Relaxed structures from a DFT study of interstitial H in amorphous In-Ga-Zn oxide (In:Ga:Zn = 4:2:3)

They can include metastable forms and reference structures, such as a clean host or a free molecule. Learned potentials proposed many of the starting structures, and made any amorphous part.

A periodic cell (Ga16HIn32O96Zn24, charge +1), relaxed in r2SCAN:
169
Lattice="13.0016 0 0 0 13.0016 0 0 0 13.0016" pbc="T T T"
O 8.508 0.997 0.065
O 7.867 8.649 0.222
In 5.167 1.908 0.268
Zn 10.006 4.494 0.322
H 1.427 7.392 0.256
In 7.546 10.707 0.274
O 9.827 6.364 0.526
O 1.437 12.545 0.612
O 12.446 1.755 0.79
O 4.519 7.9 0.835
O 3.239 2.436 0.873
O 11.156 11.954 0.926
Ga 2.226 3.937 0.982
O 5.647 5.029 1.049
Ga 4.248 9.69 1.18
O 12.745 7.124 1.33
O 2.751 5.627 1.372
O 5.69 10.779 1.413
O 10.66 9.371 1.502
Zn 12.697 12.937 1.456
Ga 4.407 6.284 1.712
In 8.905 7.748 1.849
O 6.014 1.019 1.865
O 10.946 4.086 2.029
O 8.188 11.724 2.043
In 8.06 0.978 2.089
Ga 12.474 3.042 2.073
O 2.876 10.251 2.229
Zn 5.088 12.413 2.316
O 1.008 4.005 2.424
Zn 1.05 6.145 2.435
Ga 12.015 8.415 2.379
Zn 2.051 11.984 2.365
Zn 9.998 11.101 2.459
O 8.204 3.074 2.559
In 6.726 4.505 2.878
O 7.608 6.461 2.884
O 3.388 0.11 3.095
O 9.705 0.798 3.348
Zn 11.012 5.627 3.317
O 10.659 7.505 3.33
O 8.594 9.284 3.369
O 0.319 12.347 3.355
O 4.863 6.261 3.486
O 0.047 9.454 3.484
O 2.046 7.351 3.586
Zn 2.031 9.216 3.564
Zn 3.872 1.924 3.707
O 12.277 2.421 3.831
In 9.979 2.877 3.758
O 5.263 3.225 3.862
In 7.214 10.755 3.853
O 5.635 12.04 4.148
O 12.802 5.666 4.204
O 10.677 11.096 4.312
Ga 12.503 10.973 4.359
Zn 0.526 0.928 4.544
In 6.536 7.196 4.532
O 2.094 2.301 4.683
In 0.775 3.88 4.709
O 9.944 4.763 4.67
O 6.096 9.226 4.722
In 3.34 6.595 4.924
In 9.828 8.673 4.93
In 3.658 12.174 5.048
O 6.954 4.815 5.09
O 2.91 10.162 5.179
In 9.924 12.935 5.282
O 4.48 1.101 5.534
O 7.979 12.013 5.484
Ga 5.961 3.264 5.574
Zn 6.321 0.142 5.722
O 9.968 2.099 5.769
O 2.162 5.161 5.847
Ga 8.626 5.248 5.813
O 8.403 7.156 5.806
In 12.947 6.784 5.897
O 12.076 0.377 6
O 1.809 12.994 5.984
O 4.922 7.249 6.085
O 11.42 8.107 6.186
O 12.955 10.674 6.181
In 4.868 9.505 6.372
O 6.917 1.903 6.498
O 1.557 7.922 6.498
In 2.84 1.752 6.64
O 12.848 3.329 6.593
Ga 11.575 2.067 6.721
Ga 1.853 9.769 6.676
O 9.379 9.768 6.721
O 4.977 11.644 6.804
O 4.917 3.553 7.071
Ga 0.467 12.331 7.11
Zn 3.37 4.624 7.238
O 8.638 4.366 7.394
Zn 8.477 11.386 7.359
O 9.426 0.077 7.517
In 8.72 2.243 7.539
In 8.26 8.222 7.689
In 11.491 9.597 7.655
O 3.335 9.173 7.848
O 12.917 6.031 7.904
O 6.261 9.02 7.9
Zn 5.425 7.053 7.996
O 1.672 11.087 7.982
O 2.271 3.131 8.116
O 3.761 0.962 8.448
O 10.717 2.288 8.443
Ga 4.757 12.428 8.447
In 0.492 4.103 8.457
O 3.835 6.101 8.492
In 1.878 7.284 8.539
O 12.941 0.289 8.575
O 7.183 6.686 8.571
In 5.647 2.325 8.659
O 6.288 0.303 9.025
O 9.967 8.302 8.963
O 12.892 8.526 8.998
In 10.856 0.205 9.138
O 11.068 11.071 9.088
O 8.053 10.681 9.232
In 11.473 6.841 9.318
In 8.095 5.086 9.368
Ga 2.645 10.264 9.379
O 7.59 2.959 9.45
O 10.097 5.377 9.69
O 4.339 11.116 9.727
Zn 2.81 2.06 9.807
In 6.138 9.861 9.815
O 1.815 5.428 9.856
O 4.314 3.323 10.04
Zn 10.732 3.619 9.999
Ga 3.63 5.026 10.045
O 12.617 3.597 10.219
O 2.425 8.526 10.187
Zn 7.586 12.438 10.178
In 9.794 9.952 10.315
Zn 0.615 12.658 10.285
O 9.122 0.545 10.47
O 1.437 10.984 10.683
O 1.617 1.265 11.045
O 5.672 8.282 10.994
O 11.86 0.473 11.149
In 0.354 8.803 11.113
O 12.427 6.717 11.178
In 8.212 2.306 11.431
O 7.349 5.655 11.393
O 6.574 11.282 11.479
Zn 0.885 5.544 11.59
O 4.349 5.74 11.574
O 11.11 8.937 11.618
In 12.911 2.299 11.791
O 10.01 3.286 11.845
In 3.758 7.892 11.797
Zn 4.651 11.625 11.776
Zn 7.169 7.47 11.947
O 6.389 3.08 12.15
O 9.5 11.011 12.141
O 4.273 0.393 12.212
Ga 5.907 4.875 12.215
O 1.734 7.366 12.336
In 10.187 0.047 12.358
O 3.583 10.104 12.462
O 1.013 3.952 12.608
Zn 11.361 7.115 12.732
Zn 1.756 10.884 12.653
Zn 2.494 0.902 12.781
O 0.126 9.894 12.926
Ga 11.281 10.242 12.99

A periodic cell (Ga16HIn32O96Zn24, charge +1), relaxed in HSE06:
169
Lattice="13.0016 0 0 0 13.0016 0 0 0 13.0016" pbc="T T T"
O 8.549 1.023 0.062
H 1.41 7.406 0.236
O 7.853 8.646 0.249
In 5.159 1.9 0.262
Zn 9.99 4.503 0.345
In 7.534 10.694 0.279
O 9.832 6.378 0.545
O 1.45 12.537 0.614
O 12.481 1.772 0.792
O 3.241 2.455 0.836
O 4.503 7.904 0.828
O 11.16 11.954 0.897
Ga 2.215 3.942 0.979
O 5.669 5.046 1.048
Ga 4.231 9.693 1.169
O 12.761 7.144 1.347
O 2.761 5.621 1.379
O 5.661 10.797 1.362
Zn 12.702 12.937 1.438
O 10.669 9.371 1.502
Ga 4.416 6.284 1.697
O 6.035 1.014 1.834
In 8.899 7.746 1.861
O 10.95 4.083 2.039
O 8.178 11.713 2.038
In 8.067 0.996 2.066
Ga 12.48 3.049 2.083
O 2.87 10.245 2.228
Zn 5.122 12.414 2.332
O 1.012 4.015 2.432
Zn 1.069 6.157 2.443
Ga 12.009 8.42 2.394
Zn 9.999 11.106 2.447
Zn 2.066 11.993 2.37
O 8.197 3.091 2.551
In 6.724 4.51 2.886
O 7.6 6.472 2.896
O 3.411 0.098 3.117
O 9.675 0.829 3.348
Zn 11.029 5.621 3.345
O 10.66 7.5 3.334
O 8.618 9.284 3.389
O 0.327 12.353 3.35
O 4.87 6.267 3.472
O 0.038 9.467 3.488
O 2.049 7.352 3.623
Zn 2.024 9.216 3.568
Zn 3.866 1.922 3.751
O 12.279 2.438 3.835
In 9.965 2.889 3.752
O 5.27 3.219 3.875
In 7.254 10.756 3.892
O 12.81 5.663 4.249
O 5.655 12.021 4.159
O 10.686 11.161 4.289
Ga 12.5 10.99 4.357
Zn 0.515 0.927 4.547
In 6.532 7.2 4.532
O 2.079 2.293 4.711
In 0.777 3.878 4.727
O 9.925 4.76 4.669
O 6.133 9.226 4.751
In 3.361 6.563 4.906
In 9.814 8.618 4.946
O 6.949 4.815 5.085
In 3.675 12.164 5.056
O 2.92 10.163 5.186
In 9.928 12.958 5.266
O 8.005 12.014 5.485
O 4.469 1.087 5.557
Ga 5.976 3.261 5.582
Zn 6.335 0.14 5.719
O 9.973 2.104 5.76
O 2.207 5.138 5.832
Ga 8.614 5.238 5.817
O 8.397 7.142 5.818
In 12.947 6.79 5.925
O 12.083 0.396 5.998
O 1.817 12.971 5.997
O 4.92 7.251 6.066
O 11.418 8.099 6.192
O 12.928 10.681 6.179
In 4.891 9.505 6.381
O 6.944 1.895 6.461
O 1.538 7.924 6.543
O 12.835 3.345 6.604
In 2.824 1.717 6.653
Ga 11.57 2.074 6.719
O 9.377 9.738 6.717
Ga 1.883 9.757 6.684
O 4.986 11.638 6.811
O 4.956 3.547 7.093
Ga 0.459 12.313 7.103
Zn 3.387 4.593 7.245
O 8.614 4.348 7.388
Zn 8.518 11.376 7.357
O 9.435 0.084 7.506
In 8.722 2.24 7.523
In 11.486 9.593 7.649
In 8.256 8.209 7.698
O 3.359 9.184 7.841
O 12.93 6.033 7.923
O 6.269 9.006 7.911
Zn 5.424 7.035 7.976
O 1.654 11.057 7.981
O 2.259 3.117 8.101
O 10.707 2.282 8.433
Ga 4.76 12.431 8.446
O 3.754 0.955 8.453
In 0.493 4.102 8.459
O 3.83 6.091 8.49
In 1.874 7.266 8.549
O 12.921 0.256 8.568
O 7.183 6.664 8.553
In 5.646 2.331 8.681
O 6.277 0.319 9.027
O 9.949 8.298 8.971
O 12.858 8.527 9.007
In 10.848 0.209 9.129
O 11.032 11.07 9.06
O 8.045 10.673 9.233
In 11.463 6.85 9.327
In 8.098 5.081 9.362
Ga 2.646 10.263 9.377
O 7.584 2.965 9.456
O 10.1 5.374 9.629
O 4.346 11.112 9.717
Zn 2.807 2.059 9.802
In 6.133 9.861 9.81
O 1.822 5.422 9.857
O 4.304 3.328 10.031
Zn 10.734 3.626 9.999
Ga 3.636 5.033 10.048
O 12.619 3.575 10.207
O 2.414 8.52 10.169
Zn 7.58 12.433 10.167
In 9.793 9.956 10.304
Zn 0.607 12.664 10.283
O 9.113 0.546 10.468
O 1.441 10.989 10.671
O 1.609 1.271 11.046
O 5.662 8.302 11
O 11.843 0.493 11.145
In 0.339 8.804 11.095
O 12.414 6.723 11.181
In 8.213 2.312 11.431
O 7.337 5.663 11.383
O 6.582 11.269 11.478
Zn 0.884 5.557 11.584
O 4.359 5.746 11.57
O 11.092 8.943 11.609
In 12.92 2.304 11.792
O 9.968 3.335 11.831
In 3.752 7.903 11.793
Zn 4.666 11.615 11.788
Zn 7.149 7.478 11.957
O 9.491 11.004 12.13
O 4.277 0.384 12.22
O 6.382 3.073 12.155
Ga 5.914 4.871 12.215
In 10.177 0.027 12.335
O 1.731 7.378 12.325
O 3.57 10.095 12.453
O 0.999 3.966 12.61
Zn 1.744 10.882 12.64
Zn 11.364 7.138 12.748
Zn 2.498 0.898 12.774
O 0.112 9.892 12.885
Ga 11.271 10.236 12.983

A periodic cell (Ga16In32O96Zn24), relaxed in r2SCAN:
168
Lattice="13.0016 0 0 0 13.0016 0 0 0 13.0016" pbc="T T T"
Ga 11.271 10.218 0.014
O 8.532 1.005 0.07
In 5.176 1.879 0.215
O 7.856 8.648 0.241
In 7.525 10.704 0.292
Zn 10.003 4.472 0.355
O 9.745 6.339 0.533
O 1.428 12.577 0.616
O 12.345 1.728 0.783
O 3.266 2.423 0.801
O 4.545 7.903 0.862
O 11.147 11.935 0.944
Ga 2.206 3.886 1.033
O 5.761 5.045 1.021
Ga 4.241 9.69 1.206
O 2.889 5.531 1.298
O 12.588 7.143 1.329
Zn 1.504 6.933 1.429
O 10.635 9.379 1.543
O 5.693 10.766 1.471
Zn 12.682 12.931 1.458
Ga 4.503 6.26 1.689
O 6.022 0.991 1.812
In 8.885 7.742 1.878
O 10.984 4.088 2.029
In 8.06 0.985 2.087
Ga 12.487 3.002 2.083
O 8.174 11.734 2.052
O 2.886 10.329 2.237
Zn 5.071 12.426 2.334
Zn 2.048 12.05 2.37
O 8.225 3.084 2.536
O 1.098 3.737 2.482
Ga 11.967 8.406 2.451
Zn 9.971 11.094 2.478
In 6.751 4.504 2.89
O 7.577 6.485 2.913
O 3.387 0.146 3.13
O 2.216 7.476 3.206
Zn 11.107 5.631 3.302
O 9.677 0.808 3.373
O 10.616 7.499 3.386
O 8.573 9.303 3.387
O 0.306 12.359 3.37
O 4.883 6.178 3.475
O 0.026 9.456 3.521
Zn 2.012 9.297 3.579
Zn 3.849 1.95 3.772
In 9.994 2.892 3.761
O 12.231 2.412 3.857
O 5.303 3.182 3.872
In 7.177 10.758 3.857
O 5.615 12.062 4.168
O 12.77 5.656 4.312
O 10.653 11.11 4.33
Ga 12.477 10.992 4.371
Zn 0.497 0.951 4.561
O 9.919 4.795 4.625
In 6.484 7.187 4.557
O 2.08 2.288 4.744
In 0.809 3.915 4.654
In 3.236 6.623 4.738
O 6.061 9.227 4.734
In 9.781 8.679 4.964
O 6.955 4.822 5.096
In 3.64 12.189 5.074
O 2.869 10.179 5.198
In 9.904 12.95 5.3
O 7.957 12.014 5.498
O 4.462 1.11 5.598
Ga 5.974 3.274 5.591
Zn 6.312 0.154 5.731
O 9.974 2.12 5.781
O 2.221 5.168 5.769
Ga 8.632 5.266 5.801
O 8.364 7.169 5.824
O 12.06 0.38 6.014
In 12.843 6.749 5.976
O 4.801 7.249 6.025
O 1.788 12.978 6.01
O 12.912 10.671 6.191
O 11.351 8.104 6.253
O 1.494 7.913 6.439
In 4.804 9.484 6.372
O 6.923 1.903 6.506
O 12.892 3.325 6.612
In 2.791 1.74 6.686
Ga 11.589 2.091 6.725
Ga 1.787 9.755 6.676
O 9.342 9.773 6.754
O 4.933 11.62 6.815
O 4.977 3.61 7.103
Ga 0.433 12.324 7.12
Zn 3.404 4.657 7.168
O 8.656 4.381 7.382
Zn 8.454 11.395 7.378
O 9.413 0.078 7.523
In 8.726 2.257 7.54
In 8.23 8.228 7.716
In 11.469 9.59 7.708
Zn 5.391 7.03 7.926
O 6.207 8.995 7.897
O 3.259 9.143 7.854
O 12.937 6.038 7.969
O 1.608 11.058 7.996
O 2.322 3.177 8.128
O 10.707 2.291 8.445
O 3.747 0.956 8.477
In 0.524 4.103 8.489
O 3.807 6.108 8.48
O 7.14 6.663 8.531
In 1.874 7.307 8.536
Ga 4.745 12.42 8.454
O 12.924 0.301 8.575
In 5.654 2.32 8.656
O 6.287 0.289 9.013
O 9.935 8.292 9.004
In 10.845 0.212 9.148
O 12.873 8.522 9.066
O 11.031 11.074 9.112
O 8.024 10.651 9.246
In 8.09 5.092 9.349
O 7.606 2.956 9.439
In 11.477 6.852 9.387
Ga 2.601 10.279 9.399
O 10.091 5.386 9.68
O 4.336 11.088 9.71
Zn 2.836 2.083 9.84
In 6.111 9.828 9.825
O 1.824 5.426 9.904
O 4.347 3.325 10.048
Zn 10.731 3.633 9.991
Ga 3.639 5.025 10.031
O 12.605 3.559 10.203
O 2.387 8.55 10.214
Zn 7.567 12.417 10.192
Zn 0.621 12.715 10.29
In 9.782 9.937 10.352
O 9.108 0.522 10.477
O 1.537 11.119 10.71
O 1.595 1.331 11.049
O 5.65 8.275 11.033
O 11.85 0.484 11.147
O 12.425 6.658 11.242
In 0.403 8.654 11.259
In 8.242 2.299 11.422
O 7.367 5.66 11.362
O 6.554 11.272 11.494
O 4.39 5.725 11.551
Zn 1.002 5.61 11.699
O 11.085 8.898 11.663
In 12.879 2.333 11.821
O 10.027 3.292 11.846
In 3.723 7.862 11.828
Zn 4.617 11.605 11.755
Zn 7.16 7.461 11.97
O 4.262 0.393 12.131
O 6.415 3.062 12.125
Ga 5.936 4.856 12.182
O 9.489 11.005 12.16
In 10.202 0.039 12.373
O 1.782 7.345 12.478
O 3.584 10.1 12.49
Zn 2.492 0.907 12.75
O 0.957 3.972 12.677
Zn 1.761 10.911 12.652
Zn 11.296 7.096 12.76
O 0.121 9.935 12.914

A periodic cell (Ga16In32O96Zn24), relaxed in HSE06:
168
Lattice="13.0016 0 0 0 13.0016 0 0 0 13.0016" pbc="T T T"
O 8.571 1.02 0.067
In 5.171 1.872 0.218
O 7.84 8.646 0.264
In 7.511 10.693 0.298
Zn 9.969 4.461 0.398
O 9.738 6.336 0.57
O 1.444 12.575 0.621
O 12.374 1.745 0.788
O 3.271 2.438 0.781
O 4.524 7.905 0.856
O 11.155 11.939 0.912
Ga 2.203 3.886 1.044
O 5.78 5.056 1.016
Ga 4.227 9.695 1.196
O 2.893 5.528 1.308
O 12.608 7.2 1.316
Zn 1.516 6.94 1.434
O 5.674 10.773 1.439
Zn 12.692 12.931 1.437
O 10.644 9.395 1.543
Ga 4.512 6.258 1.666
O 6.043 0.987 1.791
In 8.873 7.741 1.889
O 10.992 4.087 2.049
O 8.168 11.721 2.046
In 8.068 1.002 2.064
Ga 12.496 3.009 2.096
O 2.877 10.315 2.237
Zn 5.105 12.424 2.349
Zn 2.064 12.05 2.371
O 8.228 3.104 2.518
O 1.108 3.735 2.503
Ga 11.958 8.42 2.461
Zn 9.982 11.116 2.459
In 6.75 4.507 2.895
O 7.577 6.487 2.928
O 3.408 0.127 3.15
O 2.212 7.468 3.235
Zn 11.104 5.625 3.344
O 9.64 0.834 3.38
O 10.619 7.498 3.384
O 8.584 9.289 3.411
O 0.317 12.364 3.366
O 4.9 6.184 3.451
O 0.019 9.472 3.52
Zn 2.009 9.293 3.588
Zn 3.841 1.942 3.8
In 9.988 2.896 3.76
O 12.228 2.421 3.861
O 5.305 3.175 3.874
In 7.215 10.758 3.893
O 5.637 12.044 4.178
O 10.662 11.17 4.304
O 12.759 5.641 4.369
Ga 12.475 11.007 4.368
In 6.484 7.199 4.549
Zn 0.491 0.949 4.565
O 9.894 4.781 4.631
In 0.808 3.908 4.675
In 3.268 6.582 4.707
O 2.067 2.278 4.772
O 6.089 9.231 4.759
In 9.77 8.628 4.977
O 6.942 4.814 5.091
In 3.656 12.18 5.082
O 2.876 10.177 5.21
In 9.909 12.966 5.29
O 7.981 12.014 5.501
O 4.457 1.098 5.61
Ga 5.976 3.265 5.591
Zn 6.324 0.15 5.73
O 2.254 5.155 5.746
O 9.979 2.117 5.78
Ga 8.61 5.25 5.805
O 8.357 7.151 5.831
O 12.068 0.392 6.008
In 12.846 6.748 6.011
O 4.802 7.252 5.999
O 1.807 12.957 6.036
O 12.89 10.676 6.185
O 11.354 8.099 6.254
In 4.821 9.485 6.381
O 6.938 1.901 6.487
O 1.465 7.919 6.509
O 12.878 3.331 6.627
In 2.791 1.716 6.696
Ga 11.587 2.087 6.732
Ga 1.806 9.747 6.687
O 9.339 9.739 6.747
O 4.942 11.619 6.817
O 4.981 3.591 7.103
Ga 0.425 12.309 7.112
Zn 3.404 4.643 7.178
O 8.625 4.362 7.378
Zn 8.495 11.379 7.377
O 9.426 0.078 7.516
In 8.728 2.254 7.53
In 8.225 8.21 7.718
In 11.47 9.576 7.707
Zn 5.39 7.019 7.903
O 6.218 8.982 7.901
O 3.283 9.162 7.855
O 12.932 6.029 7.99
O 1.56 11.017 8.007
O 2.306 3.168 8.114
O 10.697 2.283 8.443
Ga 4.763 12.431 8.45
O 3.755 0.957 8.48
In 0.517 4.099 8.493
O 3.799 6.112 8.475
O 7.139 6.642 8.514
O 12.898 0.286 8.558
In 1.871 7.309 8.557
In 5.66 2.331 8.661
O 6.29 0.311 9.013
O 9.918 8.28 9.002
In 10.836 0.208 9.144
O 12.831 8.505 9.095
O 11.003 11.063 9.089
In 8.084 5.086 9.347
O 8.022 10.639 9.251
O 7.602 2.959 9.444
In 11.457 6.843 9.397
Ga 2.613 10.304 9.397
O 10.084 5.372 9.629
O 4.374 11.085 9.688
Zn 2.847 2.099 9.831
In 6.117 9.823 9.818
O 1.832 5.432 9.901
O 4.352 3.346 10.028
Zn 10.728 3.632 10.003
Ga 3.648 5.043 10.032
O 12.605 3.559 10.206
O 2.354 8.58 10.209
Zn 7.563 12.408 10.188
In 9.783 9.925 10.34
Zn 0.638 12.774 10.269
O 9.101 0.521 10.477
O 1.679 11.271 10.691
O 5.635 8.288 11.03
O 11.839 0.513 11.139
O 1.599 1.384 11.056
O 12.398 6.633 11.251
In 0.378 8.59 11.262
In 8.237 2.298 11.422
O 7.353 5.667 11.351
O 6.563 11.258 11.498
O 4.398 5.733 11.55
Zn 0.992 5.595 11.689
O 11.031 8.862 11.671
Zn 4.617 11.597 11.74
In 12.884 2.349 11.83
O 9.98 3.33 11.843
In 3.714 7.88 11.824
Zn 7.135 7.467 11.977
O 6.407 3.051 12.13
O 9.497 10.999 12.141
O 4.274 0.383 12.15
Ga 5.94 4.848 12.178
In 10.201 0.024 12.349
O 1.785 7.334 12.459
O 3.575 10.089 12.482
Zn 1.755 10.932 12.606
Zn 2.5 0.905 12.738
O 0.941 3.981 12.703
Zn 11.276 7.098 12.781
O 0.094 9.978 12.779
Ga 11.247 10.209 12.991

A periodic cell (Ga16HIn32O96Zn24, charge +1), relaxed in r2SCAN:
169
Lattice="13.0016 0 0 0 13.0016 0 0 0 13.0016" pbc="T T T"
Ga 11.276 10.194 0.02
In 5.194 1.902 0.137
O 7.858 8.663 0.23
In 7.522 10.712 0.292
O 1.447 12.616 0.597
O 3.286 2.461 0.721
O 9.699 6.283 0.667
O 12.339 1.707 0.765
O 4.479 7.903 0.831
Zn 9.523 4.355 0.883
Ga 2.178 3.886 0.951
O 5.724 5.067 0.985
O 11.12 11.926 0.97
O 2.831 5.563 1.161
Ga 4.233 9.699 1.172
Zn 1.474 6.963 1.402
O 12.57 7.132 1.362
O 5.675 10.784 1.438
Zn 12.685 12.898 1.428
O 10.627 9.345 1.527
Ga 4.442 6.257 1.661
O 6.03 1.049 1.77
In 8.865 7.76 1.893
In 8.062 1.045 2
O 8.172 11.762 2.032
Ga 12.509 2.957 2.084
O 8.334 3.296 2.23
O 11.041 4.067 2.154
O 2.834 10.329 2.151
Zn 5.114 12.461 2.309
O 1.121 3.716 2.436
Zn 2.072 12.079 2.354
Ga 11.961 8.416 2.471
Zn 9.943 11.041 2.478
In 6.716 4.539 2.852
O 7.538 6.515 2.915
O 3.419 0.154 3.11
O 2.249 7.492 3.157
Zn 11.148 5.661 3.312
O 0.338 12.356 3.348
O 9.538 0.93 3.409
O 4.842 6.133 3.445
O 10.626 7.513 3.421
O 8.623 9.353 3.383
Zn 2.004 9.314 3.538
O 0.019 9.467 3.53
Zn 3.897 1.948 3.759
In 10.029 2.935 3.776
O 5.402 3.125 3.838
O 12.291 2.37 3.882
In 7.193 10.77 3.862
O 5.638 12.075 4.143
O 12.81 5.659 4.307
O 10.666 11.186 4.306
Ga 12.484 11.018 4.365
Zn 0.583 0.931 4.535
In 0.846 3.912 4.628
O 9.908 4.823 4.62
In 6.448 7.165 4.564
O 2.14 2.305 4.733
In 3.215 6.639 4.727
O 6.085 9.221 4.723
In 9.769 8.644 4.986
O 6.949 4.825 5.076
In 3.665 12.189 5.057
O 2.878 10.179 5.159
In 9.893 12.964 5.288
O 7.964 12.015 5.511
O 4.494 1.104 5.581
Ga 5.992 3.269 5.588
Zn 6.33 0.167 5.723
O 10.012 2.12 5.784
O 2.22 5.18 5.761
Ga 8.619 5.273 5.798
O 8.349 7.17 5.82
O 12.1 0.344 5.982
In 12.844 6.707 5.998
O 4.791 7.243 6.015
O 1.822 12.987 6.004
O 12.921 10.659 6.186
O 11.343 8.054 6.293
O 1.479 7.907 6.449
In 4.835 9.487 6.358
O 6.949 1.913 6.511
Ga 11.681 2.07 6.597
O 12.916 3.366 6.607
Ga 1.815 9.742 6.645
In 2.836 1.759 6.681
O 9.353 9.767 6.753
O 4.955 11.617 6.795
O 4.931 3.562 7.071
Ga 0.471 12.308 7.106
Zn 3.372 4.638 7.169
O 8.651 4.354 7.352
Zn 8.456 11.393 7.38
O 9.433 0.082 7.527
In 8.764 2.256 7.546
In 8.212 8.213 7.717
In 11.47 9.586 7.675
O 3.295 9.134 7.808
Zn 5.354 7.024 7.937
O 6.212 8.99 7.909
O 12.957 6.035 8.002
O 1.639 11.035 7.982
O 2.279 3.162 8.15
O 10.842 2.193 8.356
Ga 4.772 12.416 8.434
O 3.775 0.951 8.457
O 3.762 6.082 8.487
O 7.119 6.613 8.469
In 1.862 7.27 8.526
O 12.949 0.231 8.587
In 5.677 2.313 8.646
In 0.472 4.086 8.556
O 6.313 0.28 8.996
O 9.915 8.287 9
In 10.876 0.126 9.138
H 11.342 2.722 9.092
O 12.879 8.481 9.139
O 11.079 11.009 9.132
In 8.107 5.072 9.316
O 8.055 10.657 9.25
O 7.642 2.932 9.415
In 11.468 6.882 9.396
Ga 2.66 10.241 9.354
O 10.096 5.378 9.584
O 4.348 11.094 9.7
Zn 2.849 2.047 9.824
In 6.139 9.84 9.831
O 1.766 5.353 9.94
O 4.35 3.305 10.04
Ga 3.598 4.984 10.034
O 12.256 3.345 10.075
O 2.448 8.513 10.157
Zn 7.604 12.439 10.179
Zn 0.631 12.621 10.296
In 9.809 9.882 10.359
O 9.165 0.532 10.454
O 1.47 10.955 10.701
O 1.586 1.276 11.001
O 5.649 8.291 11.034
Zn 10.941 4.531 11.068
O 11.872 0.395 11.151
In 0.456 8.891 11.208
O 7.362 5.686 11.324
O 12.104 6.142 11.312
In 8.316 2.345 11.395
O 4.368 5.733 11.52
O 6.588 11.293 11.486
Zn 0.969 5.669 11.73
O 11.207 8.804 11.652
Zn 4.65 11.614 11.748
In 12.866 2.26 11.772
In 3.704 7.851 11.796
Zn 7.158 7.472 11.961
O 4.267 0.402 12.085
O 6.454 3.09 12.084
Ga 5.936 4.875 12.147
O 9.558 10.935 12.148
O 9.896 3.428 12.181
O 1.648 7.416 12.389
O 3.59 10.108 12.447
In 10.207 12.997 12.366
O 0.941 3.926 12.567
Zn 2.507 0.936 12.721
Zn 1.804 10.932 12.707
Zn 11.262 7.023 12.847
O 8.507 0.956 12.995
O 0.124 10.012 12.973
